Relaxed surfaces of Fe2Mo3O12 (Pbcn)

Miller indices refer to the conventional cell with roughly a = 12.9 Å, b = 9.3 Å, c = 9.4 Å. A slab's termination, or an adsorbate's site, needn't be the most stable one. Unless it was free, the lattice is the bulk crystal's, which may come from another functional.

A (100) slab with OH added as an adsorbate (8 Fe, 1 H, 12 Mo and 49 O atoms, net moment 1 μB), relaxed in r2SCAN with the first 34 atoms held:
70
Lattice="9.2994 0 0 0 9.3649 0 0 0 27.182" pbc="T T F"
O 3.1 0.317 5.973
O 6.192 4.996 5.97
O 3.477 2.968 6.968
O 5.824 7.649 6.965
O 5.602 0.963 7.213
Mo 3.819 1.217 7.204
O 3.695 5.648 7.217
Mo 5.479 5.899 7.203
O 0.894 3.103 7.746
O 8.405 7.788 7.749
Fe 2.453 4.343 7.802
Fe 6.845 9.024 7.801
O 8.183 1.072 8.031
O 1.112 5.753 8.031
O 3.148 0.704 8.784
O 6.154 5.386 8.781
Mo 9.113 2.301 8.887
Mo 0.186 6.983 8.889
O 8.033 3.477 9.634
O 2.916 4.089 9.633
O 1.269 8.157 9.634
O 6.378 8.77 9.63
O 0.796 1.536 10.141
O 8.502 6.22 10.143
Fe 2.316 0.261 10.473
Fe 6.983 4.943 10.473
O 5.464 3.695 10.921
O 3.834 8.379 10.927
Mo 3.724 3.498 11.11
Mo 5.574 8.18 11.11
O 3.335 1.798 11.346
O 5.962 6.48 11.344
O 3.16 4.456 12.469
O 6.144 9.137 12.468
O 7.843 4.449 12.188
O 1.483 9.108 12.216
O 7.981 1.776 13.235
O 1.254 6.45 13.363
Mo 8.382 3.456 13.528
Mo 0.866 8.16 13.558
O 8.425 8.354 13.683
O 0.823 3.655 13.758
Fe 6.973 0.267 14.208
Fe 2.312 4.921 14.187
O 5.426 1.535 14.447
O 3.794 6.231 14.506
O 3.401 3.483 15.035
O 7.531 4.043 14.989
O 5.858 8.143 14.991
O 1.617 8.766 15.066
O 7.655 0.649 15.621
Mo 4.474 2.272 15.734
Mo 4.799 6.977 15.753
O 1.499 5.349 15.931
O 3.518 1.036 16.552
O 5.731 5.722 16.584
Fe 7.057 4.303 16.783
O 5.555 3.052 16.903
O 3.718 7.775 16.91
Fe 2.166 9.001 16.852
O 8.3 5.664 17.365
Mo 0.772 5.881 17.463
O 1.048 0.987 17.607
O 8.187 2.993 17.652
O 1.153 7.611 17.726
Mo 9.084 1.78 18.594
O 1.384 4.92 18.747
O 8.049 0.627 19.24
H 1.009 3.502 19.768
O 0.579 2.65 20.018

A (100) slab with OH added as an adsorbate (8 Fe, 1 H, 12 Mo and 49 O atoms, net moment 1 μB), relaxed in r2SCAN with the first 34 atoms held:
70
Lattice="9.2994 0 0 0 9.3649 0 0 0 27.182" pbc="T T F"
O 3.1 0.317 5.973
O 6.192 4.996 5.97
O 3.477 2.968 6.968
O 5.824 7.649 6.965
O 5.602 0.963 7.213
Mo 3.819 1.217 7.204
O 3.695 5.648 7.217
Mo 5.479 5.899 7.203
O 0.894 3.103 7.746
O 8.405 7.788 7.749
Fe 2.453 4.343 7.802
Fe 6.845 9.024 7.801
O 8.183 1.072 8.031
O 1.112 5.753 8.031
O 3.148 0.704 8.784
O 6.154 5.386 8.781
Mo 9.113 2.301 8.887
Mo 0.186 6.983 8.889
O 8.033 3.477 9.634
O 2.916 4.089 9.633
O 1.269 8.157 9.634
O 6.378 8.77 9.63
O 0.796 1.536 10.141
O 8.502 6.22 10.143
Fe 2.316 0.261 10.473
Fe 6.983 4.943 10.473
O 5.464 3.695 10.921
O 3.834 8.379 10.927
Mo 3.724 3.498 11.11
Mo 5.574 8.18 11.11
O 3.335 1.798 11.346
O 5.962 6.48 11.344
O 3.16 4.456 12.469
O 6.144 9.137 12.468
O 7.811 4.433 12.214
O 1.476 9.142 12.207
O 1.347 6.457 13.221
O 8.042 1.762 13.324
Mo 8.433 3.467 13.542
Mo 0.928 8.132 13.533
O 0.874 3.663 13.662
O 8.485 8.322 13.737
Fe 6.994 0.237 14.179
Fe 2.323 4.949 14.2
O 5.497 1.544 14.501
O 3.903 6.182 14.487
O 3.416 3.446 14.989
O 5.91 8.158 15.03
O 1.749 8.692 15.021
O 7.687 4.053 15.06
O 1.614 5.344 15.599
Mo 4.49 2.288 15.745
Mo 4.86 6.942 15.756
O 7.824 0.678 15.885
O 3.568 1.028 16.583
O 5.845 5.732 16.589
Fe 7.15 4.29 16.846
Fe 2.252 8.97 16.808
O 5.572 3.096 16.895
O 3.775 7.727 16.916
O 1 0.92 17.407
Mo 8.519 1.174 17.451
O 8.353 5.616 17.584
O 8.139 2.913 17.743
O 1.193 7.625 17.744
O 1.662 4.924 18.501
Mo 0.512 6.148 18.452
O 7.853 0.219 18.68
O 0.038 6.513 20.224
H 0.415 6.005 20.95

A (100) slab (8 Fe, 12 Mo and 48 O atoms), relaxed in HSE06+D4 with the first 34 atoms held:
68
Lattice="9.2994 0 0 0 9.3649 0 0 0 27.182" pbc="T T F"
O 3.1 0.317 5.973
O 6.192 4.996 5.97
O 3.477 2.968 6.968
O 5.824 7.649 6.965
O 5.602 0.963 7.213
Mo 3.819 1.217 7.204
O 3.695 5.648 7.217
Mo 5.479 5.899 7.203
O 0.894 3.103 7.746
O 8.405 7.788 7.749
Fe 2.453 4.343 7.802
Fe 6.845 9.024 7.801
O 8.183 1.072 8.031
O 1.112 5.753 8.031
O 3.148 0.704 8.784
O 6.154 5.386 8.781
Mo 9.113 2.301 8.887
Mo 0.186 6.983 8.889
O 8.033 3.477 9.634
O 2.916 4.089 9.633
O 1.269 8.157 9.634
O 6.378 8.77 9.63
O 0.796 1.536 10.141
O 8.502 6.22 10.143
Fe 2.316 0.261 10.473
Fe 6.983 4.943 10.473
O 5.464 3.695 10.921
O 3.834 8.379 10.927
Mo 3.724 3.498 11.11
Mo 5.574 8.18 11.11
O 3.335 1.798 11.346
O 5.962 6.48 11.344
O 3.16 4.456 12.469
O 6.144 9.137 12.468
O 7.817 4.435 12.195
O 1.479 9.12 12.194
O 7.982 1.815 13.364
O 1.324 6.5 13.364
Mo 8.371 3.505 13.556
Mo 0.932 8.189 13.558
O 0.795 3.705 13.75
O 8.508 8.386 13.756
Fe 6.966 0.247 14.201
Fe 2.337 4.93 14.202
O 5.419 1.495 14.542
O 3.884 6.174 14.546
O 3.365 3.423 14.996
O 7.553 4.125 14.995
O 5.934 8.108 14.995
O 1.754 8.812 14.993
Mo 4.449 2.291 15.763
Mo 4.854 6.973 15.765
O 7.762 0.671 15.906
O 1.538 5.353 15.905
O 3.537 1.098 16.662
O 5.77 5.783 16.662
Fe 7.101 4.361 16.831
Fe 2.203 9.045 16.83
O 5.524 3.134 16.853
O 3.778 7.814 16.856
O 0.931 0.969 17.397
Mo 8.462 1.22 17.441
O 8.373 5.648 17.401
Mo 0.841 5.904 17.441
O 8.114 2.96 17.634
O 1.186 7.645 17.63
O 7.775 0.355 18.696
O 1.533 5.042 18.695

A (100) slab with OH added as an adsorbate (8 Fe, 1 H, 12 Mo and 49 O atoms, net moment 1 μB), relaxed in HSE06+D4 with the first 34 atoms held:
70
Lattice="9.2994 0 0 0 9.3649 0 0 0 27.182" pbc="T T F"
O 3.1 0.317 5.973
O 6.192 4.996 5.97
O 3.477 2.968 6.968
O 5.824 7.649 6.965
O 5.602 0.963 7.213
Mo 3.819 1.217 7.204
O 3.695 5.648 7.217
Mo 5.479 5.899 7.203
O 0.894 3.103 7.746
O 8.405 7.788 7.749
Fe 2.453 4.343 7.802
Fe 6.845 9.024 7.801
O 8.183 1.072 8.031
O 1.112 5.753 8.031
O 3.148 0.704 8.784
O 6.154 5.386 8.781
Mo 9.113 2.301 8.887
Mo 0.186 6.983 8.889
O 8.033 3.477 9.634
O 2.916 4.089 9.633
O 1.269 8.157 9.634
O 6.378 8.77 9.63
O 0.796 1.536 10.141
O 8.502 6.22 10.143
Fe 2.316 0.261 10.473
Fe 6.983 4.943 10.473
O 5.464 3.695 10.921
O 3.834 8.379 10.927
Mo 3.724 3.498 11.11
Mo 5.574 8.18 11.11
O 3.335 1.798 11.346
O 5.962 6.48 11.344
O 3.16 4.456 12.469
O 6.144 9.137 12.468
O 7.849 4.434 12.175
O 1.47 9.1 12.196
O 7.971 1.8 13.272
O 1.261 6.468 13.356
Mo 8.372 3.47 13.521
Mo 0.871 8.164 13.533
O 8.45 8.358 13.676
O 0.797 3.668 13.756
Fe 6.964 0.257 14.21
Fe 2.303 4.921 14.173
O 5.388 1.52 14.461
O 3.811 6.203 14.503
O 7.514 4.086 14.944
O 5.857 8.11 14.944
O 3.371 3.454 15.005
O 1.64 8.783 15.007
O 7.618 0.61 15.623
Mo 4.448 2.279 15.717
Mo 4.8 6.977 15.721
O 1.507 5.362 15.915
O 3.509 1.071 16.571
O 5.724 5.759 16.586
Fe 7.044 4.337 16.74
O 5.53 3.09 16.841
O 3.725 7.802 16.838
Fe 2.163 9.024 16.796
O 8.318 5.677 17.31
Mo 0.774 5.906 17.42
O 0.991 1.001 17.496
O 8.161 3 17.581
O 1.157 7.625 17.663
Mo 9.058 1.788 18.495
O 1.38 4.967 18.702
O 8.038 0.648 19.152
H 0.999 3.509 19.658
O 0.581 2.651 19.892

A (100) slab with OH added as an adsorbate (8 Fe, 1 H, 12 Mo and 49 O atoms, net moment 1 μB), relaxed in HSE06+D4 with the first 34 atoms held:
70
Lattice="9.2994 0 0 0 9.3649 0 0 0 27.182" pbc="T T F"
O 3.1 0.317 5.973
O 6.192 4.996 5.97
O 3.477 2.968 6.968
O 5.824 7.649 6.965
O 5.602 0.963 7.213
Mo 3.819 1.217 7.204
O 3.695 5.648 7.217
Mo 5.479 5.899 7.203
O 0.894 3.103 7.746
O 8.405 7.788 7.749
Fe 2.453 4.343 7.802
Fe 6.845 9.024 7.801
O 8.183 1.072 8.031
O 1.112 5.753 8.031
O 3.148 0.704 8.784
O 6.154 5.386 8.781
Mo 9.113 2.301 8.887
Mo 0.186 6.983 8.889
O 8.033 3.477 9.634
O 2.916 4.089 9.633
O 1.269 8.157 9.634
O 6.378 8.77 9.63
O 0.796 1.536 10.141
O 8.502 6.22 10.143
Fe 2.316 0.261 10.473
Fe 6.983 4.943 10.473
O 5.464 3.695 10.921
O 3.834 8.379 10.927
Mo 3.724 3.498 11.11
Mo 5.574 8.18 11.11
O 3.335 1.798 11.346
O 5.962 6.48 11.344
O 3.16 4.456 12.469
O 6.144 9.137 12.468
O 7.825 4.448 12.184
O 1.509 9.158 12.216
O 8.009 1.829 13.361
O 1.307 6.532 13.399
Mo 8.374 3.525 13.55
Mo 0.993 8.26 13.626
O 0.798 3.735 13.758
O 8.558 8.51 13.912
Fe 6.992 0.266 14.17
Fe 2.294 5.004 14.152
O 5.432 1.631 14.385
O 3.862 6.246 14.464
O 3.446 3.552 15.011
O 7.527 4.137 14.968
O 5.899 8.15 14.999
O 1.884 8.807 14.987
Mo 4.532 2.375 15.671
Mo 4.824 6.982 15.714
O 1.51 5.332 15.918
O 7.49 0.827 15.971
O 3.637 1.162 16.502
O 5.718 5.684 16.576
O 5.693 3.155 16.827
Fe 7.019 4.42 16.818
O 3.758 7.748 16.825
O 0.833 1.186 16.955
O 8.15 5.738 17.184
Fe 2.293 9.19 17.184
Mo 8.449 1.428 17.325
Mo 0.679 5.992 17.324
O 0.955 7.715 17.394
O 8.136 3.25 17.566
O 8.053 0.571 18.702
O 1.296 5.277 18.703
O 2.669 0.075 18.921
H 2.28 8.925 19.63
